Relaxed structures from a DFT study of HCl adsorbed on bare wurtzite ZnO(10-10)

They can include metastable forms and reference structures, such as a clean host or a free molecule. Learned potentials proposed many of the starting structures, and made any amorphous part.

A slab (ClHO64Zn64), relaxed in r2SCAN+rVV10 with the first 64 atoms held:
130
Lattice="12.9027 0 0 0 10.3924 0 0 0 26" pbc="T T F"
O 1.611 1.972 5
O 4.837 1.972 5
O 8.062 1.972 5
O 11.288 1.972 5
O 1.611 7.168 5
O 4.837 7.168 5
O 8.062 7.168 5
O 11.288 7.168 5
Zn 1.607 0.163 5.344
Zn 4.833 0.163 5.344
Zn 8.059 0.163 5.344
Zn 11.284 0.163 5.344
Zn 1.607 5.359 5.344
Zn 4.833 5.359 5.344
Zn 8.059 5.359 5.344
Zn 11.284 5.359 5.344
Zn 3.224 2.578 5.815
Zn 6.45 2.578 5.815
Zn 9.675 2.578 5.815
Zn 12.901 2.578 5.815
Zn 3.224 7.774 5.815
Zn 6.45 7.774 5.815
Zn 9.675 7.774 5.815
Zn 12.901 7.774 5.815
O 3.22 4.541 5.964
O 6.446 4.541 5.964
O 9.671 4.541 5.964
O 12.897 4.541 5.964
O 3.22 9.737 5.964
O 6.446 9.737 5.964
O 9.671 9.737 5.964
O 12.897 9.737 5.964
O 0.003 1.941 7.765
O 3.228 1.941 7.765
O 6.454 1.941 7.765
O 9.68 1.941 7.765
O 0.003 7.137 7.765
O 3.228 7.137 7.765
O 6.454 7.137 7.765
O 9.68 7.137 7.765
Zn -0.001 5.179 7.878
Zn 3.225 5.179 7.878
Zn 6.45 5.179 7.878
Zn 9.676 5.179 7.878
Zn -0.001 10.376 7.878
Zn 3.225 10.376 7.878
Zn 6.45 10.376 7.878
Zn 9.676 10.376 7.878
Zn 1.616 2.556 8.675
Zn 4.841 2.556 8.675
Zn 8.067 2.556 8.675
Zn 11.293 2.556 8.675
Zn 1.616 7.752 8.675
Zn 4.841 7.752 8.675
Zn 8.067 7.752 8.675
Zn 11.293 7.752 8.675
O 1.612 4.53 8.758
O 4.838 4.53 8.758
O 8.064 4.53 8.758
O 11.289 4.53 8.758
O 1.612 9.726 8.758
O 4.838 9.726 8.758
O 8.064 9.726 8.758
O 11.289 9.726 8.758
O 11.291 1.932 10.548
O 1.604 1.947 10.567
O 4.839 1.941 10.57
O 8.077 1.948 10.568
Zn 1.624 5.15 10.633
Zn 4.839 5.148 10.648
Zn 8.054 5.15 10.633
Zn 11.29 5.17 10.618
O 1.615 7.124 10.56
O 4.84 7.124 10.56
O 8.065 7.124 10.56
O 11.291 7.139 10.562
Zn 1.617 10.366 10.637
Zn 4.839 10.357 10.64
Zn 8.061 10.366 10.637
Zn 11.291 10.355 10.64
Zn 0.008 7.79 11.434
Zn 3.228 7.778 11.443
Zn 6.451 7.778 11.443
Zn 9.672 7.791 11.433
Zn 3.218 2.577 11.461
Zn 6.461 2.577 11.459
Zn 9.704 2.57 11.477
Zn 12.879 2.57 11.475
O 9.687 4.542 11.533
O 12.893 4.542 11.532
O 0.006 9.741 11.542
O 3.226 9.736 11.546
O 6.452 9.737 11.546
O 9.672 9.742 11.541
O 3.224 4.538 11.561
O 6.455 4.538 11.561
O 3.213 1.948 13.377
O 6.465 1.948 13.376
O 9.707 1.977 13.363
O 12.876 1.976 13.358
Zn 0.076 5.165 13.405
Zn 9.602 5.167 13.405
O 3.222 7.128 13.354
O 6.458 7.128 13.354
O 9.686 7.125 13.35
O 12.895 7.123 13.35
Zn 0.019 0.01 13.485
Zn 9.66 0.01 13.485
Zn 3.227 5.161 13.515
Zn 6.452 5.162 13.515
Zn 3.229 10.373 13.497
Zn 6.45 10.373 13.497
Zn 11.291 7.989 13.932
Zn 1.587 2.733 14.037
Zn 4.839 2.746 13.992
Zn 8.09 2.734 14.032
Zn 4.84 7.945 13.972
Zn 1.609 7.952 13.971
Zn 8.069 7.954 13.971
O 1.606 4.561 14.334
O 4.84 4.56 14.325
O 8.073 4.561 14.334
O 11.29 4.556 14.255
O 1.614 9.76 14.299
O 4.839 9.756 14.303
O 8.065 9.762 14.299
O 11.291 9.791 14.258
Zn 11.293 2.43 14.416
H 11.292 4.668 15.217
Cl 11.327 2.445 16.58

A slab (ClHO64Zn64), relaxed in r2SCAN+rVV10 with the first 64 atoms held:
130
Lattice="12.9027 0 0 0 10.3924 0 0 0 26" pbc="T T F"
O 1.611 1.972 5
O 4.837 1.972 5
O 8.062 1.972 5
O 11.288 1.972 5
O 1.611 7.168 5
O 4.837 7.168 5
O 8.062 7.168 5
O 11.288 7.168 5
Zn 1.607 0.163 5.344
Zn 4.833 0.163 5.344
Zn 8.059 0.163 5.344
Zn 11.284 0.163 5.344
Zn 1.607 5.359 5.344
Zn 4.833 5.359 5.344
Zn 8.059 5.359 5.344
Zn 11.284 5.359 5.344
Zn 3.224 2.578 5.815
Zn 6.45 2.578 5.815
Zn 9.675 2.578 5.815
Zn 12.901 2.578 5.815
Zn 3.224 7.774 5.815
Zn 6.45 7.774 5.815
Zn 9.675 7.774 5.815
Zn 12.901 7.774 5.815
O 3.22 4.541 5.964
O 6.446 4.541 5.964
O 9.671 4.541 5.964
O 12.897 4.541 5.964
O 3.22 9.737 5.964
O 6.446 9.737 5.964
O 9.671 9.737 5.964
O 12.897 9.737 5.964
O 0.003 1.941 7.765
O 3.228 1.941 7.765
O 6.454 1.941 7.765
O 9.68 1.941 7.765
O 0.003 7.137 7.765
O 3.228 7.137 7.765
O 6.454 7.137 7.765
O 9.68 7.137 7.765
Zn -0.001 5.179 7.878
Zn 3.225 5.179 7.878
Zn 6.45 5.179 7.878
Zn 9.676 5.179 7.878
Zn -0.001 10.376 7.878
Zn 3.225 10.376 7.878
Zn 6.45 10.376 7.878
Zn 9.676 10.376 7.878
Zn 1.616 2.556 8.675
Zn 4.841 2.556 8.675
Zn 8.067 2.556 8.675
Zn 11.293 2.556 8.675
Zn 1.616 7.752 8.675
Zn 4.841 7.752 8.675
Zn 8.067 7.752 8.675
Zn 11.293 7.752 8.675
O 1.612 4.53 8.758
O 4.838 4.53 8.758
O 8.064 4.53 8.758
O 11.289 4.53 8.758
O 1.612 9.726 8.758
O 4.838 9.726 8.758
O 8.064 9.726 8.758
O 11.289 9.726 8.758
O 1.597 7.129 10.541
O 4.86 7.125 10.538
O 1.599 1.945 10.56
O 4.851 1.927 10.559
O 8.067 1.923 10.559
O 11.295 1.929 10.565
Zn 1.621 5.162 10.639
Zn 4.846 5.158 10.641
Zn 8.054 5.171 10.642
Zn 11.282 5.178 10.634
O 8.038 7.147 10.59
O 11.307 7.155 10.589
Zn 4.871 10.346 10.629
Zn 11.285 10.344 10.635
Zn 1.596 10.372 10.609
Zn 8.063 10.335 10.651
Zn 3.233 2.568 11.424
Zn 6.461 2.585 11.448
Zn 9.675 2.582 11.439
Zn 12.896 2.608 11.438
Zn 3.233 7.783 11.394
O 3.229 4.514 11.524
O 9.676 4.543 11.542
O 12.896 4.561 11.548
Zn 0.038 7.76 11.508
Zn 6.407 7.753 11.543
Zn 9.666 7.779 11.454
O 3.212 9.753 11.491
O 6.453 4.543 11.565
O 0.012 9.733 11.556
O 6.456 9.718 11.56
O 9.688 9.74 11.567
O 3.245 7.152 13.205
O 3.196 1.897 13.342
O 6.457 1.904 13.347
O 0.023 1.943 13.366
O 9.688 1.94 13.357
O 0.062 7.199 13.447
O 9.67 7.15 13.378
Zn 3.321 10.325 13.362
Zn 12.837 10.381 13.417
Zn 3.272 5.215 13.45
Zn 6.43 5.189 13.527
Zn 9.664 5.179 13.49
Zn 12.89 5.214 13.482
O 6.357 7.159 13.473
Zn 6.447 10.316 13.518
Zn 9.678 10.363 13.52
Zn 1.636 2.831 13.92
Zn 4.832 2.704 13.954
Zn 8.054 2.75 13.961
Zn 11.296 2.774 13.961
Zn 8.019 7.923 14.005
Zn 11.289 7.944 14.004
O 4.825 4.509 14.296
O 1.627 4.63 14.261
O 8.059 4.561 14.303
O 11.291 4.584 14.298
Zn 1.731 7.625 14.33
Zn 4.7 7.861 14.34
O 1.615 9.7 14.288
O 4.826 9.75 14.313
O 8.077 9.742 14.327
O 11.309 9.766 14.347
H 1.694 9.942 15.22
Cl 3.096 7.467 16.163

A slab (ClHO64Zn64), relaxed in r2SCAN+rVV10 with the first 64 atoms held:
130
Lattice="12.9027 0 0 0 10.3924 0 0 0 26" pbc="T T F"
O 1.611 1.972 5
O 4.837 1.972 5
O 8.062 1.972 5
O 11.288 1.972 5
O 1.611 7.168 5
O 4.837 7.168 5
O 8.062 7.168 5
O 11.288 7.168 5
Zn 1.607 0.163 5.344
Zn 4.833 0.163 5.344
Zn 8.059 0.163 5.344
Zn 11.284 0.163 5.344
Zn 1.607 5.359 5.344
Zn 4.833 5.359 5.344
Zn 8.059 5.359 5.344
Zn 11.284 5.359 5.344
Zn 3.224 2.578 5.815
Zn 6.45 2.578 5.815
Zn 9.675 2.578 5.815
Zn 12.901 2.578 5.815
Zn 3.224 7.774 5.815
Zn 6.45 7.774 5.815
Zn 9.675 7.774 5.815
Zn 12.901 7.774 5.815
O 3.22 4.541 5.964
O 6.446 4.541 5.964
O 9.671 4.541 5.964
O 12.897 4.541 5.964
O 3.22 9.737 5.964
O 6.446 9.737 5.964
O 9.671 9.737 5.964
O 12.897 9.737 5.964
O 0.003 1.941 7.765
O 3.228 1.941 7.765
O 6.454 1.941 7.765
O 9.68 1.941 7.765
O 0.003 7.137 7.765
O 3.228 7.137 7.765
O 6.454 7.137 7.765
O 9.68 7.137 7.765
Zn -0.001 5.179 7.878
Zn 3.225 5.179 7.878
Zn 6.45 5.179 7.878
Zn 9.676 5.179 7.878
Zn -0.001 10.376 7.878
Zn 3.225 10.376 7.878
Zn 6.45 10.376 7.878
Zn 9.676 10.376 7.878
Zn 1.616 2.556 8.675
Zn 4.841 2.556 8.675
Zn 8.067 2.556 8.675
Zn 11.293 2.556 8.675
Zn 1.616 7.752 8.675
Zn 4.841 7.752 8.675
Zn 8.067 7.752 8.675
Zn 11.293 7.752 8.675
O 1.612 4.53 8.758
O 4.838 4.53 8.758
O 8.064 4.53 8.758
O 11.289 4.53 8.758
O 1.612 9.726 8.758
O 4.838 9.726 8.758
O 8.064 9.726 8.758
O 11.289 9.726 8.758
O 1.615 1.934 10.55
O 4.819 1.938 10.568
O 8.066 1.933 10.567
O 11.313 1.938 10.568
Zn 8.065 5.149 10.642
Zn 1.614 5.157 10.634
Zn 4.854 5.152 10.636
Zn 11.276 5.152 10.636
O 1.615 7.138 10.565
O 4.849 7.132 10.558
O 8.066 7.127 10.559
O 11.283 7.132 10.558
Zn 1.614 10.368 10.623
Zn 4.839 10.363 10.635
Zn 8.066 10.352 10.647
Zn 11.292 10.363 10.635
Zn 3.238 7.763 11.434
Zn 6.459 7.781 11.443
Zn 9.673 7.781 11.443
Zn 12.894 7.763 11.434
Zn 0.034 2.599 11.484
Zn 3.195 2.599 11.483
Zn 6.441 2.57 11.451
Zn 9.691 2.57 11.451
O 6.457 4.529 11.549
O 9.674 4.53 11.549
O 3.234 4.557 11.523
O 12.897 4.557 11.523
O 0.015 9.725 11.556
O 3.213 9.725 11.555
O 6.445 9.739 11.559
O 9.686 9.739 11.559
Zn 3.303 0.049 13.415
Zn 12.83 0.049 13.415
O 6.44 1.938 13.37
O 9.692 1.938 13.37
O 0.045 1.972 13.361
O 3.186 1.972 13.36
O 3.254 7.121 13.353
O 6.46 7.127 13.35
O 9.673 7.127 13.35
O 12.878 7.121 13.353
Zn 0 5.112 13.474
Zn 3.23 5.111 13.474
Zn 6.456 5.156 13.496
Zn 9.676 5.156 13.497
Zn 6.451 10.37 13.515
Zn 9.682 10.37 13.516
Zn 4.809 2.742 14.004
Zn 8.066 2.746 13.979
Zn 11.323 2.742 14.004
Zn 1.615 7.764 13.974
Zn 4.862 7.94 13.984
Zn 8.066 7.944 13.98
Zn 11.271 7.94 13.984
O 1.615 4.564 14.267
O 4.847 4.562 14.312
O 8.066 4.557 14.315
O 11.285 4.562 14.312
O 1.615 9.671 14.276
O 4.819 9.751 14.318
O 8.066 9.754 14.319
O 11.313 9.751 14.319
Zn 1.615 2.685 14.456
H 1.616 10.11 15.163
Cl 1.621 1.462 16.312

A slab (ClHO64Zn64), relaxed in r2SCAN+rVV10 with the first 64 atoms held:
130
Lattice="12.9027 0 0 0 10.3924 0 0 0 26" pbc="T T F"
O 1.611 1.972 5
O 4.837 1.972 5
O 8.062 1.972 5
O 11.288 1.972 5
O 1.611 7.168 5
O 4.837 7.168 5
O 8.062 7.168 5
O 11.288 7.168 5
Zn 1.607 0.163 5.344
Zn 4.833 0.163 5.344
Zn 8.059 0.163 5.344
Zn 11.284 0.163 5.344
Zn 1.607 5.359 5.344
Zn 4.833 5.359 5.344
Zn 8.059 5.359 5.344
Zn 11.284 5.359 5.344
Zn 3.224 2.578 5.815
Zn 6.45 2.578 5.815
Zn 9.675 2.578 5.815
Zn 12.901 2.578 5.815
Zn 3.224 7.774 5.815
Zn 6.45 7.774 5.815
Zn 9.675 7.774 5.815
Zn 12.901 7.774 5.815
O 3.22 4.541 5.964
O 6.446 4.541 5.964
O 9.671 4.541 5.964
O 12.897 4.541 5.964
O 3.22 9.737 5.964
O 6.446 9.737 5.964
O 9.671 9.737 5.964
O 12.897 9.737 5.964
O 0.003 1.941 7.765
O 3.228 1.941 7.765
O 6.454 1.941 7.765
O 9.68 1.941 7.765
O 0.003 7.137 7.765
O 3.228 7.137 7.765
O 6.454 7.137 7.765
O 9.68 7.137 7.765
Zn -0.001 5.179 7.878
Zn 3.225 5.179 7.878
Zn 6.45 5.179 7.878
Zn 9.676 5.179 7.878
Zn -0.001 10.376 7.878
Zn 3.225 10.376 7.878
Zn 6.45 10.376 7.878
Zn 9.676 10.376 7.878
Zn 1.616 2.556 8.675
Zn 4.841 2.556 8.675
Zn 8.067 2.556 8.675
Zn 11.293 2.556 8.675
Zn 1.616 7.752 8.675
Zn 4.841 7.752 8.675
Zn 8.067 7.752 8.675
Zn 11.293 7.752 8.675
O 1.612 4.53 8.758
O 4.838 4.53 8.758
O 8.064 4.53 8.758
O 11.289 4.53 8.758
O 1.612 9.726 8.758
O 4.838 9.726 8.758
O 8.064 9.726 8.758
O 11.289 9.726 8.758
O 1.632 7.129 10.541
O 11.27 7.124 10.538
O 1.629 1.945 10.56
O 4.836 1.929 10.564
O 8.064 1.923 10.558
O 11.28 1.927 10.559
Zn 1.605 5.161 10.639
Zn 4.848 5.178 10.634
Zn 8.075 5.171 10.642
Zn 11.283 5.158 10.641
O 8.093 7.147 10.59
O 4.824 7.155 10.589
Zn 4.845 10.344 10.635
Zn 11.258 10.346 10.629
Zn 1.631 10.372 10.61
Zn 8.066 10.335 10.652
Zn 3.235 2.608 11.438
Zn 6.457 2.581 11.439
Zn 9.67 2.584 11.449
Zn 12.898 2.568 11.424
Zn 12.897 7.783 11.393
O 6.454 4.542 11.542
O 12.9 4.514 11.524
O 3.233 4.561 11.548
Zn 3.19 7.76 11.508
Zn 6.464 7.778 11.454
Zn 9.724 7.753 11.544
O 0.015 9.753 11.491
O 9.676 4.543 11.565
O 3.215 9.732 11.555
O 6.442 9.739 11.567
O 9.674 9.718 11.56
O 12.886 7.152 13.204
O 0.032 1.895 13.342
O 9.674 1.903 13.347
O 3.205 1.942 13.365
O 6.443 1.939 13.357
O 6.46 7.149 13.378
O 3.165 7.199 13.448
Zn 12.808 10.324 13.363
Zn 3.293 10.38 13.416
Zn 3.24 5.214 13.482
Zn 6.465 5.178 13.49
Zn 9.7 5.188 13.527
Zn 12.858 5.215 13.45
O 9.773 7.158 13.472
Zn 9.683 10.315 13.518
Zn 6.452 10.362 13.52
Zn 1.592 2.831 13.919
Zn 8.076 2.749 13.961
Zn 11.299 2.704 13.954
Zn 4.835 2.773 13.961
Zn 4.841 7.944 14.005
Zn 8.11 7.922 14.005
O 11.305 4.509 14.295
O 1.6 4.63 14.261
O 4.839 4.583 14.298
O 8.071 4.56 14.303
Zn 1.496 7.625 14.33
Zn 11.429 7.858 14.34
O 1.612 9.698 14.288
O 8.053 9.742 14.327
O 11.303 9.747 14.314
O 4.821 9.765 14.347
H 1.535 9.943 15.219
Cl 0.126 7.464 16.163

A slab (ClHO64Zn64), relaxed in r2SCAN+rVV10 with the first 64 atoms held:
130
Lattice="12.9027 0 0 0 10.3924 0 0 0 26" pbc="T T F"
O 1.611 1.972 5
O 4.837 1.972 5
O 8.062 1.972 5
O 11.288 1.972 5
O 1.611 7.168 5
O 4.837 7.168 5
O 8.062 7.168 5
O 11.288 7.168 5
Zn 1.607 0.163 5.344
Zn 4.833 0.163 5.344
Zn 8.059 0.163 5.344
Zn 11.284 0.163 5.344
Zn 1.607 5.359 5.344
Zn 4.833 5.359 5.344
Zn 8.059 5.359 5.344
Zn 11.284 5.359 5.344
Zn 3.224 2.578 5.815
Zn 6.45 2.578 5.815
Zn 9.675 2.578 5.815
Zn 12.901 2.578 5.815
Zn 3.224 7.774 5.815
Zn 6.45 7.774 5.815
Zn 9.675 7.774 5.815
Zn 12.901 7.774 5.815
O 3.22 4.541 5.964
O 6.446 4.541 5.964
O 9.671 4.541 5.964
O 12.897 4.541 5.964
O 3.22 9.737 5.964
O 6.446 9.737 5.964
O 9.671 9.737 5.964
O 12.897 9.737 5.964
O 0.003 1.941 7.765
O 3.228 1.941 7.765
O 6.454 1.941 7.765
O 9.68 1.941 7.765
O 0.003 7.137 7.765
O 3.228 7.137 7.765
O 6.454 7.137 7.765
O 9.68 7.137 7.765
Zn -0.001 5.179 7.878
Zn 3.225 5.179 7.878
Zn 6.45 5.179 7.878
Zn 9.676 5.179 7.878
Zn -0.001 10.376 7.878
Zn 3.225 10.376 7.878
Zn 6.45 10.376 7.878
Zn 9.676 10.376 7.878
Zn 1.616 2.556 8.675
Zn 4.841 2.556 8.675
Zn 8.067 2.556 8.675
Zn 11.293 2.556 8.675
Zn 1.616 7.752 8.675
Zn 4.841 7.752 8.675
Zn 8.067 7.752 8.675
Zn 11.293 7.752 8.675
O 1.612 4.53 8.758
O 4.838 4.53 8.758
O 8.064 4.53 8.758
O 11.289 4.53 8.758
O 1.612 9.726 8.758
O 4.838 9.726 8.758
O 8.064 9.726 8.758
O 11.289 9.726 8.758
O 1.635 7.124 10.538
O 11.274 7.129 10.541
O 1.626 1.927 10.559
O 4.842 1.924 10.559
O 8.07 1.929 10.565
O 11.277 1.945 10.561
Zn 1.621 5.158 10.64
Zn 4.829 5.171 10.642
Zn 8.057 5.178 10.633
Zn 11.299 5.162 10.638
O 4.812 7.147 10.59
O 8.082 7.155 10.589
Zn 1.646 10.346 10.629
Zn 8.06 10.344 10.635
Zn 11.273 10.372 10.609
Zn 4.838 10.335 10.651
Zn 0.008 2.569 11.424
Zn 3.236 2.585 11.449
Zn 6.449 2.582 11.439
Zn 9.671 2.608 11.438
Zn 0.008 7.783 11.393
O 0.004 4.514 11.524
O 6.45 4.543 11.542
O 9.671 4.561 11.549
Zn 3.182 7.754 11.544
Zn 6.441 7.779 11.454
Zn 9.715 7.76 11.508
O 12.889 9.753 11.491
O 3.228 4.543 11.565
O 3.231 9.719 11.561
O 6.462 9.74 11.567
O 9.689 9.733 11.556
O 0.02 7.152 13.204
O 3.232 1.904 13.347
O 12.874 1.897 13.342
O 6.463 1.94 13.357
O 9.7 1.943 13.366
O 6.445 7.15 13.378
O 9.739 7.199 13.448
Zn 0.097 10.325 13.361
Zn 9.613 10.381 13.417
Zn 0.047 5.215 13.45
Zn 3.205 5.189 13.527
Zn 6.439 5.179 13.489
Zn 9.665 5.214 13.482
O 3.132 7.159 13.473
Zn 3.223 10.317 13.518
Zn 6.453 10.363 13.519
Zn 11.313 2.831 13.919
Zn 1.608 2.705 13.955
Zn 4.829 2.75 13.962
Zn 8.071 2.774 13.96
Zn 4.795 7.923 14.005
Zn 8.063 7.945 14.004
O 1.6 4.51 14.296
O 4.834 4.561 14.303
O 8.066 4.584 14.297
O 11.305 4.63 14.262
Zn 11.409 7.625 14.329
Zn 1.476 7.86 14.34
O 1.601 9.749 14.313
O 4.853 9.743 14.327
O 11.294 9.699 14.287
O 8.085 9.766 14.347
H 11.374 9.941 15.219
Cl 12.778 7.467 16.163

A slab (ClHO64Zn64), relaxed in r2SCAN+rVV10 with the first 64 atoms held:
130
Lattice="12.9027 0 0 0 10.3924 0 0 0 26" pbc="T T F"
O 1.611 1.972 5
O 4.837 1.972 5
O 8.062 1.972 5
O 11.288 1.972 5
O 1.611 7.168 5
O 4.837 7.168 5
O 8.062 7.168 5
O 11.288 7.168 5
Zn 1.607 0.163 5.344
Zn 4.833 0.163 5.344
Zn 8.059 0.163 5.344
Zn 11.284 0.163 5.344
Zn 1.607 5.359 5.344
Zn 4.833 5.359 5.344
Zn 8.059 5.359 5.344
Zn 11.284 5.359 5.344
Zn 3.224 2.578 5.815
Zn 6.45 2.578 5.815
Zn 9.675 2.578 5.815
Zn 12.901 2.578 5.815
Zn 3.224 7.774 5.815
Zn 6.45 7.774 5.815
Zn 9.675 7.774 5.815
Zn 12.901 7.774 5.815
O 3.22 4.541 5.964
O 6.446 4.541 5.964
O 9.671 4.541 5.964
O 12.897 4.541 5.964
O 3.22 9.737 5.964
O 6.446 9.737 5.964
O 9.671 9.737 5.964
O 12.897 9.737 5.964
O 0.003 1.941 7.765
O 3.228 1.941 7.765
O 6.454 1.941 7.765
O 9.68 1.941 7.765
O 0.003 7.137 7.765
O 3.228 7.137 7.765
O 6.454 7.137 7.765
O 9.68 7.137 7.765
Zn -0.001 5.179 7.878
Zn 3.225 5.179 7.878
Zn 6.45 5.179 7.878
Zn 9.676 5.179 7.878
Zn -0.001 10.376 7.878
Zn 3.225 10.376 7.878
Zn 6.45 10.376 7.878
Zn 9.676 10.376 7.878
Zn 1.616 2.556 8.675
Zn 4.841 2.556 8.675
Zn 8.067 2.556 8.675
Zn 11.293 2.556 8.675
Zn 1.616 7.752 8.675
Zn 4.841 7.752 8.675
Zn 8.067 7.752 8.675
Zn 11.293 7.752 8.675
O 1.612 4.53 8.758
O 4.838 4.53 8.758
O 8.064 4.53 8.758
O 11.289 4.53 8.758
O 1.612 9.726 8.758
O 4.838 9.726 8.758
O 8.064 9.726 8.758
O 11.289 9.726 8.758
O 11.292 7.128 10.548
O 1.615 1.928 10.56
O 4.84 1.928 10.56
O 8.065 1.928 10.56
O 11.292 1.942 10.562
Zn 1.617 5.17 10.637
Zn 4.84 5.161 10.641
Zn 8.061 5.169 10.637
Zn 11.29 5.158 10.64
O 1.603 7.144 10.568
O 4.84 7.137 10.57
O 8.076 7.143 10.566
Zn 1.624 10.345 10.633
Zn 4.839 10.344 10.648
Zn 8.054 10.345 10.633
Zn 11.291 10.366 10.618
Zn 0.008 2.594 11.434
Zn 3.229 2.581 11.443
Zn 6.451 2.582 11.443
Zn 9.672 2.593 11.434
O 0.006 4.545 11.541
O 3.226 4.54 11.546
O 6.452 4.54 11.546
O 9.673 4.543 11.541
Zn 3.219 7.773 11.459
Zn 6.462 7.772 11.461
Zn 9.703 7.766 11.474
Zn 12.878 7.766 11.477
O 9.688 9.738 11.532
O 12.893 9.738 11.534
O 3.223 9.734 11.561
O 6.455 9.733 11.561
O 3.221 1.932 13.354
O 6.458 1.931 13.354
O 9.687 1.926 13.35
O 12.896 1.928 13.351
O 3.216 7.144 13.375
O 6.466 7.144 13.377
O 9.705 7.171 13.356
O 12.875 7.172 13.363
Zn 0.076 10.362 13.408
Zn 9.604 10.361 13.407
Zn 0.019 5.205 13.484
Zn 3.23 5.176 13.496
Zn 6.45 5.176 13.498
Zn 9.66 5.205 13.485
Zn 3.226 10.358 13.515
Zn 6.453 10.357 13.515
Zn 11.291 2.793 13.933
Zn 4.84 2.747 13.972
Zn 1.61 2.758 13.971
Zn 8.07 2.755 13.971
Zn 1.591 7.928 14.031
Zn 4.841 7.943 13.992
Zn 8.093 7.927 14.038
O 1.614 4.566 14.299
O 4.84 4.558 14.303
O 8.066 4.564 14.299
O 11.291 4.594 14.26
O 1.607 9.755 14.335
O 4.839 9.757 14.324
O 8.073 9.756 14.334
O 11.291 9.75 14.255
Zn 11.289 7.623 14.415
H 11.286 9.858 15.219
Cl 11.233 7.644 16.578

A slab (ClHO64Zn64), relaxed in r2SCAN+rVV10 with the first 64 atoms held:
130
Lattice="12.9027 0 0 0 10.3924 0 0 0 26" pbc="T T F"
O 1.611 1.972 5
O 4.837 1.972 5
O 8.062 1.972 5
O 11.288 1.972 5
O 1.611 7.168 5
O 4.837 7.168 5
O 8.062 7.168 5
O 11.288 7.168 5
Zn 1.607 0.163 5.344
Zn 4.833 0.163 5.344
Zn 8.059 0.163 5.344
Zn 11.284 0.163 5.344
Zn 1.607 5.359 5.344
Zn 4.833 5.359 5.344
Zn 8.059 5.359 5.344
Zn 11.284 5.359 5.344
Zn 3.224 2.578 5.815
Zn 6.45 2.578 5.815
Zn 9.675 2.578 5.815
Zn 12.901 2.578 5.815
Zn 3.224 7.774 5.815
Zn 6.45 7.774 5.815
Zn 9.675 7.774 5.815
Zn 12.901 7.774 5.815
O 3.22 4.541 5.964
O 6.446 4.541 5.964
O 9.671 4.541 5.964
O 12.897 4.541 5.964
O 3.22 9.737 5.964
O 6.446 9.737 5.964
O 9.671 9.737 5.964
O 12.897 9.737 5.964
O 0.003 1.941 7.765
O 3.228 1.941 7.765
O 6.454 1.941 7.765
O 9.68 1.941 7.765
O 0.003 7.137 7.765
O 3.228 7.137 7.765
O 6.454 7.137 7.765
O 9.68 7.137 7.765
Zn -0.001 5.179 7.878
Zn 3.225 5.179 7.878
Zn 6.45 5.179 7.878
Zn 9.676 5.179 7.878
Zn -0.001 10.376 7.878
Zn 3.225 10.376 7.878
Zn 6.45 10.376 7.878
Zn 9.676 10.376 7.878
Zn 1.616 2.556 8.675
Zn 4.841 2.556 8.675
Zn 8.067 2.556 8.675
Zn 11.293 2.556 8.675
Zn 1.616 7.752 8.675
Zn 4.841 7.752 8.675
Zn 8.067 7.752 8.675
Zn 11.293 7.752 8.675
O 1.612 4.53 8.758
O 4.838 4.53 8.758
O 8.064 4.53 8.758
O 11.289 4.53 8.758
O 1.612 9.726 8.758
O 4.838 9.726 8.758
O 8.064 9.726 8.758
O 11.289 9.726 8.758
O 11.291 7.128 10.548
O 1.615 1.927 10.56
O 4.84 1.928 10.56
O 8.065 1.928 10.56
O 11.291 1.942 10.562
Zn 1.617 5.169 10.637
Zn 4.839 5.161 10.641
Zn 8.061 5.17 10.637
Zn 11.291 5.158 10.64
O 1.604 7.143 10.566
O 4.839 7.137 10.57
O 8.077 7.144 10.568
Zn 1.624 10.345 10.633
Zn 4.839 10.344 10.648
Zn 8.055 10.345 10.633
Zn 11.29 10.366 10.618
Zn 0.008 2.593 11.434
Zn 3.228 2.582 11.443
Zn 6.451 2.581 11.443
Zn 9.672 2.594 11.434
O 0.006 4.543 11.541
O 3.226 4.54 11.546
O 6.452 4.54 11.546
O 9.672 4.544 11.541
Zn 3.218 7.772 11.461
Zn 6.461 7.773 11.459
Zn 9.705 7.766 11.478
Zn 12.879 7.766 11.474
O 9.688 9.737 11.534
O 12.893 9.738 11.532
O 3.224 9.733 11.561
O 6.455 9.734 11.561
O 3.221 1.931 13.354
O 6.458 1.932 13.354
O 9.686 1.927 13.351
O 12.895 1.925 13.35
O 3.213 7.144 13.378
O 6.464 7.144 13.375
O 9.708 7.172 13.364
O 12.877 7.17 13.356
Zn 0.076 10.36 13.406
Zn 9.603 10.362 13.408
Zn 0.019 5.205 13.485
Zn 3.228 5.176 13.498
Zn 6.449 5.176 13.496
Zn 9.66 5.205 13.484
Zn 3.226 10.356 13.515
Zn 6.453 10.358 13.515
Zn 11.292 2.793 13.933
Zn 4.839 2.747 13.972
Zn 1.609 2.755 13.971
Zn 8.07 2.758 13.971
Zn 1.586 7.927 14.039
Zn 4.838 7.942 13.992
Zn 8.089 7.928 14.031
O 1.613 4.563 14.299
O 4.839 4.558 14.303
O 8.065 4.566 14.299
O 11.291 4.594 14.26
O 11.29 9.748 14.257
O 1.606 9.756 14.334
O 4.84 9.756 14.325
O 8.073 9.755 14.335
Zn 11.294 7.623 14.417
H 11.297 9.86 15.22
Cl 11.363 7.632 16.58
